Relaxed point defects in Ag3AsS4 (Pmn21)

Each is one defect in a periodic cell, named by the atoms that it adds and removes. Nearby atoms may have rearranged, and its site needn't be the most stable one. Unless it was free, the lattice is the bulk crystal's, which may come from another functional.

One interstitial Co atom (Ag18As6CoS24, charge -1, atomic moments summing to 3.5 μB), loosely relaxed in r2SCAN:
49
Lattice="0 6.9903 -6.613 7.8169 0 -6.613 -7.8169 -6.9903 -6.613" pbc="T T T"
Ag 1.957 1.405 -16.926
As -0.056 -1.515 -16.687
S 0.007 0.458 -15.738
Ag -2.159 -2.399 -13.563
As 3.926 1.274 -13.601
Ag 5.705 4.786 -13.51
Ag 1.936 -2.322 -13.415
As -3.865 1.221 -13.336
S 2.115 2.551 -13.3
Ag 0.053 -6.187 -13.152
Ag 0.132 1.003 -13.036
S -2.057 2.362 -12.759
S 3.795 -0.723 -12.72
S -1.894 -4.727 -12.553
S -3.879 -0.807 -12.531
S -0.148 -1.402 -12.397
Ag 1.472 2.519 -10.93
Ag 5.888 2.031 -10.42
Ag -1.587 2.159 -10.37
As -0.534 -1.01 -10.208
Ag 4.322 -0.533 -10.224
Ag -1.623 -5.009 -10.09
Ag -4.051 -1.298 -9.947
Ag 3.923 5.96 -9.813
S -1.926 -2.619 -9.473
S 1.575 -1.761 -9.532
S 3.579 1.702 -9.397
S 5.932 4.435 -9.446
S 1.743 4.744 -9.431
S -6.105 -2.586 -9.311
Co 1.838 0.421 -9.166
S -3.659 1.153 -9.163
S -3.882 -5.682 -8.898
S 0.256 1.84 -8.783
Ag 2.111 -1.618 -7.132
Ag -2.177 -2.174 -7.034
Ag 2.176 4.631 -6.981
As 4.146 1.194 -6.769
Ag 0.388 0.975 -6.391
S -2.093 2.278 -6.269
S -5.688 -4.73 -6.013
S 2.463 2.377 -5.833
S -0.104 -1.349 -5.656
S 3.992 -0.802 -5.734
S 0.063 5.42 -5.656
As -0.09 -1.249 -3.453
Ag 1.772 1.947 -3.495
S -1.926 -2.275 -2.792
S -0.186 0.754 -2.566

One interstitial Co atom (Ag18As6CoS24, charge -3), loosely relaxed in r2SCAN:
49
Lattice="0 6.9903 -6.613 7.8169 0 -6.613 -7.8169 -6.9903 -6.613" pbc="T T T"
Ag 1.57 2.154 -17.041
As 0.008 -1.3 -16.761
S -0.155 0.745 -15.948
Ag -2.092 -2.254 -13.574
As 3.928 1.038 -13.576
Ag 1.935 -1.931 -13.466
As -3.882 1.22 -13.501
Ag 5.448 4.73 -13.539
Ag -0.008 -6.137 -13.427
Ag 0.197 0.731 -13.327
S -1.986 2.158 -12.923
S 2.168 2.219 -12.806
S -3.974 -0.817 -12.703
S -2.01 -4.654 -12.611
S -0.147 -1.462 -12.118
Ag 1.837 1.939 -10.355
Ag 6.15 1.908 -10.425
Ag -1.612 2.336 -10.426
Co 3.844 -3.256 -10.209
Ag -4.058 -0.455 -10.234
Ag 3.99 -0.218 -10.2
Ag -5.774 -4.499 -10.069
Ag -1.897 -4.439 -10.055
As -0.16 -1.404 -9.84
Ag 4.063 5.709 -9.805
S 1.964 4.487 -9.552
S 2.047 -2.503 -9.382
S 6.166 4.444 -9.426
S -5.887 -2.083 -9.321
S -2.337 -2.096 -9.303
S -0.084 0.789 -9.285
S -3.906 1.781 -9.176
S -3.85 -5.829 -9.068
S 3.984 1.73 -8.863
Ag 1.928 4.76 -7.086
Ag 2.284 -2.285 -6.921
Ag -1.948 -2.064 -6.847
Ag -0.022 1.046 -6.701
As 3.948 1.352 -6.668
S -5.729 -4.715 -6.295
S -2.181 2.304 -6.188
S 2.134 2.425 -5.993
S 0.187 -1.313 -5.767
S 3.902 -0.657 -5.806
S -0.113 5.539 -5.743
S -3.922 -1.835 -5.334
As 0.069 -1.335 -3.5
S -2.198 -2.396 -2.787
S 0.261 0.811 -2.733

One interstitial Co atom (Ag18As6CoS24, charge -2, atomic moments summing to 2.7 μB), loosely relaxed in r2SCAN:
49
Lattice="0 6.9903 -6.613 7.8169 0 -6.613 -7.8169 -6.9903 -6.613" pbc="T T T"
Ag 1.545 1.936 -17.288
As 0.065 -1.374 -16.779
S -0.146 0.65 -15.985
Ag -2.137 -2.251 -13.635
Ag 2.076 -1.924 -13.612
As 3.897 1.002 -13.625
Ag 0.008 -6.24 -13.54
As -3.811 1.245 -13.487
Ag 0.141 0.796 -13.421
Ag 5.305 4.808 -13.024
S -1.97 2.181 -12.751
S 2.171 2.198 -12.815
S -1.905 -4.653 -12.662
S -3.961 -0.806 -12.721
S -0.088 -1.451 -12.244
Ag 6.219 1.841 -10.526
Ag 1.895 2.016 -10.331
Ag -3.91 -0.624 -10.227
Ag -1.765 2.476 -10.153
Ag -5.801 -4.71 -10.132
Ag -1.887 -4.468 -10.136
Ag 4.217 -0.274 -10.105
As -0.138 -1.279 -10.045
Co 3.543 -2.997 -9.876
S 1.944 4.548 -9.703
Ag 4.155 5.645 -9.721
S -5.842 -2.227 -9.42
S 6.255 4.343 -9.442
S -2.046 -2.088 -9.255
S -0.006 0.785 -9.287
S 1.355 -2.76 -9.221
S -4.093 1.665 -9.221
S -3.752 -5.831 -9.059
S 4.05 1.773 -8.889
S -2.443 4.649 -8.899
Ag 1.908 4.946 -7.274
Ag 2.398 -2.355 -6.887
As 3.995 1.448 -6.693
Ag -1.931 -2.111 -6.626
Ag 0.133 1.384 -6.584
S -5.717 -4.737 -6.421
S -2.206 2.307 -6.251
S 0.269 -1.104 -5.991
S 2.27 2.666 -6.035
S 3.697 -0.459 -5.686
S -0.101 5.494 -5.75
S -4.01 -1.874 -5.247
As 0.004 -1.432 -3.781
S 0.232 0.633 -2.83

One interstitial Co atom (Ag18As6CoS24, atomic moments summing to 1 μB), loosely relaxed in r2SCAN:
49
Lattice="0 6.9903 -6.613 7.8169 0 -6.613 -7.8169 -6.9903 -6.613" pbc="T T T"
As -0.041 -1.328 -16.726
Ag 1.865 1.636 -16.705
S -0.22 0.678 -15.828
Ag -2.376 -2.249 -13.738
Ag 1.742 -2.022 -13.551
Ag 5.673 4.87 -13.556
As 4.027 1.205 -13.496
Ag -0.309 -6.162 -13.377
As -4.136 1.284 -13.381
Ag 0.647 0.819 -13.314
S 2.304 2.537 -12.849
S -2.153 -4.572 -12.665
S -3.906 -0.705 -12.51
S -0.354 -1.208 -12.364
Ag 6.092 2.047 -10.402
Ag -1.458 2.15 -10.403
Ag 1.946 2.2 -10.402
Ag -5.901 -4.761 -10.252
As -0.011 -1.251 -10.2
Ag -1.848 -4.571 -10.145
Ag -3.982 -0.737 -9.875
Ag 3.944 5.972 -9.929
S 1.792 -2.637 -9.756
Ag 4.076 -1.068 -9.719
S 6.008 4.513 -9.52
S -5.997 -2.29 -9.382
S -1.57 4.566 -9.394
S 1.917 4.6 -9.384
S -1.832 -2.162 -9.325
S 0.198 0.731 -9.287
S -3.712 1.684 -9.111
S 3.983 1.335 -8.988
S -3.892 -5.655 -8.947
Ag 2.594 -2.177 -7.42
Ag 2.173 4.8 -6.896
Ag -1.883 -1.724 -6.841
As 3.891 1.34 -6.794
Ag -0.079 0.898 -6.659
S -2.025 2.423 -6.217
S 2.058 2.353 -6.14
S -6.019 -4.744 -6.046
S 3.909 -0.668 -5.922
S -2.827 -4.208 -5.785
S 0.305 -1.413 -5.698
S 0.025 5.58 -5.679
S -4.04 -1.297 -5.618
Co -4.655 -3.263 -4.822
As 0.156 -1.298 -3.514
S 0.075 0.733 -2.67

One interstitial Co atom (Ag18As6CoS24, charge +2, atomic moments summing to 2.8 μB), loosely relaxed in r2SCAN:
49
Lattice="0 6.9903 -6.613 7.8169 0 -6.613 -7.8169 -6.9903 -6.613" pbc="T T T"
As -0.063 -1.486 -16.642
S 0.445 0.631 -16.328
S -1.934 -2.334 -15.94
Ag 1.964 -1.714 -13.568
Ag 5.743 4.839 -13.628
As -3.777 1.384 -13.485
Ag -2.294 -2.255 -13.397
As 3.971 1.387 -13.434
Ag 0.17 1.174 -12.934
S -2.047 2.499 -12.788
S 2.206 2.549 -12.789
S -2.083 -4.67 -12.678
S 3.958 -0.619 -12.553
S -4.001 -0.562 -12.357
S -0.168 -1.237 -12.344
Co -6.161 0.217 -11.747
Ag 1.686 2.045 -10.367
Ag 2.491 -4.347 -10.342
Ag -1.729 2.252 -10.304
Ag 5.928 2.177 -10.224
Ag -1.556 -4.924 -10.142
As -0.047 -1.243 -10.135
Ag 3.901 -0.852 -9.977
Ag 3.706 5.879 -9.993
Ag -4.017 -1.271 -9.594
S -1.769 -2.452 -9.482
S 1.685 4.509 -9.48
S 1.807 -2.209 -9.4
S -6.123 -2.598 -9.274
S -0.08 0.733 -9.208
S -3.7 -5.75 -9.04
S -3.787 1.227 -9.022
S 3.843 1.474 -8.982
Ag 2.477 4.801 -7.142
Ag -2.125 -2.048 -7.034
Ag 2.11 -1.971 -6.93
Ag 7.224 0.487 -6.925
As 3.916 1.33 -6.797
Ag 0.057 1.1 -6.592
S -5.734 -4.779 -6.176
S -2.054 2.446 -6.113
S 2.155 2.426 -6.074
S 4.01 -0.688 -5.945
S -0.027 -1.31 -5.745
S 0.208 5.421 -5.655
As -0.048 -1.288 -3.565
Ag 2.026 1.977 -3.634
S -1.874 -2.307 -2.888
S -0.002 0.735 -2.721

One interstitial Fe atom (Ag18As6FeS24, charge +2, atomic moments summing to 3.8 μB), loosely relaxed in r2SCAN:
49
Lattice="0 6.9903 -6.613 7.8169 0 -6.613 -7.8169 -6.9903 -6.613" pbc="T T T"
As -0.027 -1.327 -16.797
Ag 1.903 1.827 -16.745
S -0.122 0.683 -15.899
Ag -2.393 -2.177 -13.778
Ag 1.784 -2.106 -13.659
Ag 5.747 4.837 -13.544
Ag -0.266 -6.166 -13.396
Ag 0.521 0.713 -13.399
As 3.922 1.275 -13.405
As -4.027 1.37 -13.368
S -2.109 -4.545 -12.804
S 2.152 2.443 -12.785
S -3.854 -0.614 -12.492
S -0.264 -1.365 -12.357
S -2.62 2.714 -12.28
Ag -1.742 -4.737 -10.356
Ag 6.068 2.141 -10.3
Ag 1.83 2.215 -10.306
As 0.017 -1.301 -10.186
Ag -1.447 2.143 -10.104
Ag -3.949 -1.008 -9.889
Ag 4.08 -0.949 -9.878
Ag 3.902 6.175 -9.932
S 1.894 -2.51 -9.617
S 5.963 4.615 -9.582
S -6.036 -2.385 -9.478
S -1.748 -2.35 -9.398
S -1.682 4.61 -9.434
S 1.891 4.653 -9.445
S 0.22 0.627 -9.186
S -3.746 1.358 -8.988
S 3.95 1.374 -9.042
S -3.827 -5.455 -8.918
Ag 2.331 -2.127 -7.123
Ag -1.818 -2.079 -6.957
Ag 2.274 4.911 -6.99
As 3.927 1.337 -6.845
Ag 0.077 1.107 -6.518
S -2.089 2.338 -6.15
S 2.161 2.46 -6.166
S -5.904 -4.599 -6.062
S -3.969 -0.975 -6.019
S 3.97 -0.652 -5.937
S 0.078 5.576 -5.755
S 0.182 -1.321 -5.734
Fe -4.485 -2.985 -4.865
Ag 1.902 2.126 -3.704
As 0.111 -1.275 -3.539
S 0.058 0.744 -2.691

One interstitial Fe atom (Ag18As6FeS24, charge +4), loosely relaxed in r2SCAN:
49
Lattice="0 6.9903 -6.613 7.8169 0 -6.613 -7.8169 -6.9903 -6.613" pbc="T T T"
As -0.08 -1.296 -16.702
Ag 2.078 2.114 -16.684
S 0.032 0.768 -15.909
Ag -2.198 -2.244 -13.615
Ag -0.626 1.095 -13.598
Ag -0.053 -6.11 -13.454
Ag 1.848 -2.495 -13.5
As 3.976 1.096 -13.379
Ag 5.775 4.677 -13.433
As -3.967 1.275 -13.286
S -2.038 -4.616 -12.699
S -3.798 -0.762 -12.459
S 3.678 -1.016 -12.397
S 1.952 1.546 -12.365
S -0.003 -1.145 -12.292
S -2.277 2.352 -12.323
Fe 1.859 -0.407 -11.334
Ag 2.241 2.933 -10.423
Ag -1.911 -4.919 -10.232
Ag 5.816 2.294 -10.165
As -0.398 -1.477 -10.074
Ag 3.924 6.319 -10.136
Ag -4.216 -1.023 -9.955
Ag 4.317 -0.854 -9.955
S 1.694 -2.296 -9.829
Ag -1.404 2.204 -9.804
S 0.39 0.548 -9.587
S 5.865 4.736 -9.469
S -1.644 4.641 -9.358
S -6.16 -2.436 -9.333
S -2.12 -2.458 -9.225
S 1.907 4.982 -9.241
S 3.779 1.359 -9.005
S -3.97 -5.487 -8.858
S -3.707 1.249 -8.939
Ag 2.26 -1.512 -7.588
Ag 0.087 1.088 -6.907
Ag -1.589 -2.515 -6.785
As 3.957 1.363 -6.786
Ag 2.167 4.845 -6.729
S -2.097 2.213 -6.065
S 2.13 2.404 -6.109
S -5.837 -4.815 -5.952
S 3.959 -0.709 -6.033
S 0.202 -1.228 -5.741
S -0.005 5.632 -5.654
Ag 1.838 2.134 -3.674
As 0.085 -1.173 -3.523
S -0.087 0.862 -2.727

One interstitial Fe atom (Ag18As6FeS24, atomic moments summing to 2.1 μB), loosely relaxed in r2SCAN:
49
Lattice="0 6.9903 -6.613 7.8169 0 -6.613 -7.8169 -6.9903 -6.613" pbc="T T T"
As -0.061 -1.344 -16.739
Ag 1.805 1.616 -16.663
S -0.282 0.656 -15.842
Ag -2.34 -2.245 -13.731
Ag 5.669 4.883 -13.561
Ag 1.768 -2.071 -13.548
As 4.024 1.197 -13.531
Ag 0.661 0.785 -13.37
As -4.098 1.257 -13.412
Ag -0.254 -6.117 -13.34
S 2.3 2.522 -12.861
S -2.143 -4.566 -12.667
S -3.917 -0.734 -12.529
S -0.342 -1.219 -12.362
S 3.772 -1.296 -12.227
Ag 6.105 2.019 -10.437
Ag -1.418 2.203 -10.355
Ag 1.902 2.181 -10.428
Ag -5.91 -4.755 -10.245
Ag -1.911 -4.536 -10.151
As -0.03 -1.252 -10.172
Ag -4.012 -0.745 -9.917
Ag 3.941 5.92 -9.911
S 1.877 -2.688 -9.683
Ag 4.035 -1.002 -9.7
S 6.008 4.474 -9.525
S -6.013 -2.29 -9.387
S -1.601 4.616 -9.403
S 1.886 4.591 -9.394
S -1.888 -2.15 -9.318
S 0.188 0.75 -9.262
S -3.718 1.659 -9.157
S -3.892 -5.688 -8.992
S 3.979 1.388 -8.991
Ag 2.659 -2.169 -7.38
Ag -1.886 -1.708 -6.86
Ag 2.136 4.801 -6.917
As 3.899 1.354 -6.801
Ag -0.065 0.914 -6.649
S -2.039 2.423 -6.247
S 2.071 2.365 -6.126
S -5.961 -4.705 -6.041
S 3.922 -0.644 -5.898
S -2.776 -4.241 -5.768
S 0.292 -1.397 -5.703
S 0.01 5.595 -5.693
Fe -4.578 -3.284 -4.74
As 0.141 -1.277 -3.526
S 0.076 0.741 -2.656

One interstitial Fe atom (Ag18As6FeS24, charge -2, atomic moments summing to 2.1 μB), loosely relaxed in r2SCAN:
49
Lattice="0 6.9903 -6.613 7.8169 0 -6.613 -7.8169 -6.9903 -6.613" pbc="T T T"
As -0.05 -1.343 -16.619
S -1.908 -2.326 -15.961
S 0.089 0.629 -15.675
As -2.721 0.894 -13.779
Ag 2.483 -2.103 -13.508
Ag -2.023 -1.997 -13.461
As 4.154 1.339 -13.454
Ag 5.76 4.679 -13.514
S -1.543 2.721 -13.17
Ag 0.45 1.165 -12.984
Ag -0.019 -5.682 -12.836
S -2.211 -4.519 -12.724
S -4.261 -1.25 -12.525
S 2.462 2.52 -12.536
S 0.113 -1.255 -12.303
S 3.988 -0.567 -12.273
S 7.7 5.815 -12.196
Fe -4.367 0.865 -12.013
Ag -1.977 2.276 -10.787
Ag 1.355 -4.681 -10.46
Ag -1.593 -4.863 -10.274
Ag 1.723 2.112 -10.165
As -0.088 -1.187 -10.13
Ag 6.065 2.142 -9.98
Ag -4.134 -1.129 -9.942
S -4.1 1.398 -9.888
Ag 3.793 6.137 -9.894
Ag 3.847 -1.131 -9.725
S -1.869 -2.303 -9.534
S -1.809 4.491 -9.386
S 1.755 4.611 -9.361
S -6.166 -2.54 -9.265
S 1.632 -2.332 -9.315
S -0.249 0.837 -9.309
S -3.751 -5.474 -9.091
S 3.825 1.306 -8.89
Ag -2.342 -1.885 -7.106
Ag 2.066 -2.119 -6.858
Ag 1.589 4.457 -6.882
Ag -0.097 0.898 -6.769
As 3.858 1.279 -6.694
S -5.67 -4.531 -6.216
S 3.986 -0.758 -5.913
S 1.988 2.147 -5.911
S -1.918 2.375 -5.852
S -0.049 -1.344 -5.604
As -0.057 -1.312 -3.43
Ag 1.73 1.912 -3.378
S -0.105 0.586 -2.335

One interstitial Fe atom (Ag18As6FeS24, charge -4), loosely relaxed in r2SCAN:
49
Lattice="0 6.9903 -6.613 7.8169 0 -6.613 -7.8169 -6.9903 -6.613" pbc="T T T"
Ag 2.553 2.296 -16.612
As -0.077 -1.299 -16.541
S 0.132 1.993 -15.626
Ag -2.023 -2.16 -13.789
Ag 1.583 -1.947 -13.587
As -4.562 1.1 -13.495
As 4.105 1.104 -13.353
Ag -0.486 2.243 -13.225
S -0.332 -0.332 -12.89
Ag -0.116 -5.863 -12.683
S 2.458 2.358 -12.717
S -2.402 -4.49 -12.569
S -3.94 -0.928 -12.643
S 1.111 -3.806 -11.946
As 0.016 -0.928 -10.784
Ag -1.645 2.488 -10.524
Ag 2.072 2.184 -10.268
Ag -4.432 -0.858 -10.194
Ag 6.451 1.804 -10.249
Ag -2.036 -4.927 -10.129
Ag 4.028 -0.984 -10.148
Fe 0.444 -3.111 -10.001
S -1.67 -2.23 -9.869
Ag 3.889 5.54 -9.917
S 6.036 4.264 -9.58
S 0.04 0.874 -9.509
S -6.071 -2.56 -9.381
S -1.704 4.736 -9.314
S 1.738 4.498 -9.207
S -3.932 -6.029 -9.061
S 2.196 -2.286 -9.042
S -3.46 1.075 -8.96
S 4.066 1.332 -8.95
Ag -2.102 -2.187 -7.416
Ag 0.083 -0.034 -7.055
Ag -1.612 4.277 -6.874
As 3.871 1.191 -6.77
Ag 1.967 4.457 -6.684
Ag 2.27 -1.993 -6.524
S -3.922 -0.968 -6.068
S -1.714 1.83 -6.101
S 1.862 1.898 -6.134
S -3.067 -4.432 -6.031
S -0.088 -2.314 -5.919
S 4.292 -0.779 -5.937
S 0.025 5.665 -5.558
Ag 1.748 1.909 -3.601
As 0.119 -1.089 -3.444
S 0.108 0.722 -1.998

One interstitial Fe atom (Ag18As6FeS24, charge -3, atomic moments summing to 2.9 μB), loosely relaxed in r2SCAN:
49
Lattice="0 6.9903 -6.613 7.8169 0 -6.613 -7.8169 -6.9903 -6.613" pbc="T T T"
As -0.109 -1.299 -16.627
S -1.981 -2.267 -15.95
S 0.096 0.701 -15.761
As -2.81 0.883 -13.87
Ag 2.58 -2.101 -13.472
Ag 5.721 4.64 -13.511
Ag -1.981 -1.895 -13.437
As 4.239 1.294 -13.395
S -1.529 2.636 -13.195
Ag 0.512 1.089 -13.131
Ag -0.017 -5.658 -12.879
S -2.22 -4.504 -12.781
S 2.486 2.455 -12.531
S -4.185 -1.329 -12.372
S 0.168 -1.283 -12.288
S 4.069 -0.606 -12.185
S 7.674 5.83 -12.217
Fe -4.338 0.881 -12.038
Ag -2.176 2.3 -10.863
Ag 1.415 -4.586 -10.553
Ag -1.565 -4.782 -10.329
Ag 1.754 2.142 -10.152
As -0.079 -1.165 -10.117
Ag 6.056 2.209 -9.892
Ag 3.75 6.177 -9.91
Ag -4.24 -1.2 -9.771
S -4.157 1.349 -9.812
Ag 3.873 -1.22 -9.647
S -1.859 -2.258 -9.51
S -0.257 0.881 -9.358
S -1.787 4.417 -9.388
S 1.631 -2.34 -9.294
S 1.772 4.629 -9.334
S -3.764 -5.398 -9.2
S -6.309 -2.539 -9.167
S 3.816 1.258 -8.895
Ag -2.292 -1.946 -7.062
Ag 2.104 -2.203 -6.837
Ag -0.112 0.861 -6.84
Ag 1.667 4.554 -6.838
As 3.836 1.282 -6.698
S -5.671 -4.536 -6.363
S 3.973 -0.759 -5.913
S 1.946 2.145 -5.947
S -1.859 2.375 -5.784
S -0.014 -1.367 -5.611
As -0.056 -1.336 -3.426
Ag 1.681 1.981 -3.388
S -0.116 0.571 -2.334

One interstitial Fe atom (Ag18As6FeS24, charge -1, atomic moments summing to 2.9 μB), loosely relaxed in r2SCAN:
49
Lattice="0 6.9903 -6.613 7.8169 0 -6.613 -7.8169 -6.9903 -6.613" pbc="T T T"
As -0.067 -1.358 -16.613
S -1.928 -2.318 -15.95
S 0.086 0.628 -15.696
As -2.661 0.957 -13.799
Ag 2.412 -1.969 -13.601
Ag 5.723 4.655 -13.524
Ag -2.055 -1.99 -13.444
As 4.158 1.318 -13.44
S -1.48 2.743 -13.153
Ag 0.475 1.1 -13.018
Ag 0.007 -5.768 -12.813
S -2.168 -4.514 -12.758
S -4.301 -1.173 -12.538
S 2.455 2.487 -12.548
S 0.087 -1.282 -12.293
S 3.987 -0.595 -12.271
S 7.701 5.754 -12.193
Fe -4.435 0.932 -12.006
Ag -2.107 2.325 -10.827
Ag 1.363 -4.634 -10.414
Ag -1.595 -4.877 -10.323
Ag 1.723 2.103 -10.161
As -0.093 -1.18 -10.113
Ag -4.109 -1.202 -9.97
Ag 6.039 2.144 -9.984
Ag 3.77 6.168 -9.862
S -4.098 1.332 -9.848
Ag 3.852 -1.137 -9.704
S -1.862 -2.323 -9.522
S -1.809 4.478 -9.399
S 1.766 4.606 -9.363
S -6.168 -2.568 -9.299
S 1.629 -2.311 -9.283
S -0.27 0.848 -9.325
S -3.735 -5.434 -9.06
S 3.822 1.301 -8.886
Ag -2.313 -1.855 -7.113
Ag 1.6 4.431 -6.888
Ag 2.128 -2.129 -6.817
Ag -0.054 0.921 -6.785
As 3.889 1.271 -6.695
S -5.698 -4.477 -6.19
S 4.027 -0.748 -5.877
S 2.036 2.154 -5.89
S -1.915 2.357 -5.864
S -0.015 -1.328 -5.607
As -0.048 -1.323 -3.437
Ag 1.712 1.868 -3.373
S -0.128 0.573 -2.339

One interstitial Fe atom (Ag18As6FeS24, charge +1, atomic moments summing to 2.9 μB), loosely relaxed in r2SCAN:
49
Lattice="0 6.9903 -6.613 7.8169 0 -6.613 -7.8169 -6.9903 -6.613" pbc="T T T"
As -0.025 -1.329 -16.776
Ag 1.816 1.73 -16.759
S -0.2 0.666 -15.85
Ag -2.386 -2.191 -13.8
Ag 1.826 -2.091 -13.61
Ag 5.729 4.946 -13.595
As 3.978 1.269 -13.493
Ag -0.255 -6.131 -13.375
As -4.06 1.322 -13.414
Ag 0.629 0.72 -13.348
S -2.123 -4.53 -12.755
S 2.217 2.505 -12.841
S -3.86 -0.656 -12.521
S -0.29 -1.328 -12.358
S -2.683 2.693 -12.324
Ag 6.126 2.063 -10.424
Ag 1.899 2.175 -10.385
Ag -5.912 -4.775 -10.308
Ag -1.81 -4.661 -10.276
As -0.023 -1.298 -10.188
Ag -1.385 2.141 -10.178
Ag -3.981 -0.77 -9.911
Ag 3.941 6.011 -9.896
Ag 4.024 -1.051 -9.67
S 1.802 -2.566 -9.614
S 6.015 4.526 -9.574
S -5.988 -2.305 -9.443
S -1.84 -2.246 -9.379
S -1.616 4.595 -9.44
S 1.895 4.603 -9.446
S 0.263 0.629 -9.223
S -3.749 1.631 -9.118
S -3.866 -5.582 -8.973
S 3.996 1.365 -9.034
Ag 2.466 -2.096 -7.222
Ag 2.262 4.866 -6.982
Ag -1.857 -1.883 -6.937
As 3.918 1.363 -6.841
Ag -0.043 1.054 -6.544
S 2.111 2.425 -6.18
S -2.077 2.466 -6.235
S -5.936 -4.65 -6.076
S 3.968 -0.618 -5.907
S 0.238 -1.336 -5.735
S -3.999 -1.196 -5.723
S 0.082 5.598 -5.728
Fe -4.488 -3.177 -4.777
As 0.141 -1.271 -3.547
S 0.085 0.746 -2.685

One interstitial Fe atom (Ag18As6FeS24, charge +3, atomic moments summing to 4.6 μB), loosely relaxed in r2SCAN:
49
Lattice="0 6.9903 -6.613 7.8169 0 -6.613 -7.8169 -6.9903 -6.613" pbc="T T T"
As -0.013 -1.322 -16.809
Ag 1.918 1.874 -16.793
S -0.082 0.708 -15.93
Ag -2.321 -2.225 -13.728
Ag 1.847 -2.088 -13.696
Ag 0.529 0.693 -13.468
Ag 5.759 4.806 -13.528
Ag -0.238 -6.176 -13.396
As 3.913 1.32 -13.437
As -4.028 1.364 -13.386
S -2.113 -4.585 -12.778
S 2.139 2.432 -12.772
S -3.814 -0.602 -12.501
S -0.22 -1.373 -12.379
S -2.653 2.728 -12.24
Ag -1.778 -4.746 -10.323
Ag 1.844 2.238 -10.268
Ag 6.038 2.176 -10.266
As 0.013 -1.31 -10.2
Ag -1.43 2.174 -10.027
Ag 3.887 6.146 -9.953
Ag -3.932 -0.992 -9.915
Ag 4.069 -0.977 -9.818
S 1.921 -2.491 -9.6
S 5.979 4.643 -9.552
S -6.011 -2.376 -9.501
S -1.755 -2.349 -9.41
S -1.684 4.618 -9.415
S 1.881 4.66 -9.432
S 0.236 0.61 -9.212
S -3.748 1.37 -9.015
S 3.95 1.36 -9.039
S -3.837 -5.471 -8.925
Ag 2.245 -2.125 -7.069
Ag -1.879 -2.109 -6.971
Ag 2.304 4.922 -6.967
As 3.921 1.312 -6.843
Ag 0.09 1.111 -6.548
S 2.164 2.458 -6.172
S -5.947 -4.608 -6.103
S -2.091 2.315 -6.134
S -3.971 -0.946 -5.939
S 3.966 -0.685 -5.949
S 0.08 5.556 -5.767
S 0.121 -1.306 -5.74
Fe -4.532 -2.984 -4.931
Ag 1.898 2.127 -3.714
As 0.105 -1.264 -3.541
S 0.052 0.758 -2.703
